Relaxed surfaces of SmRuGe (I4/mmm)

Miller indices refer to the conventional cell with roughly a = 4.3 Å, c = 27.1 Å. A slab's termination, or an adsorbate's site, needn't be the most stable one. Unless it was free, the lattice is the bulk crystal's, which may come from another functional.

A (001) slab (4 Ge, 4 Ru and 4 Sm atoms), relaxed in r2SCAN with the first 4 atoms held:
12
Lattice="4.2886 0 0 0 4.2886 0 0 0 26.2611" pbc="T T F"
Ge 2.144 2.144 11.18
Sm 0 0 11.708
Sm 2.144 2.144 14.409
Ge 0 0 15.149
Sm 0 0 7.767
Ge 2.144 2.144 8.251
Ru 2.144 0 9.71
Ru 0 2.144 9.71
Ru 2.144 0 16.493
Ru 0 2.144 16.493
Ge 2.144 2.144 17.809
Sm 0 0 18.495
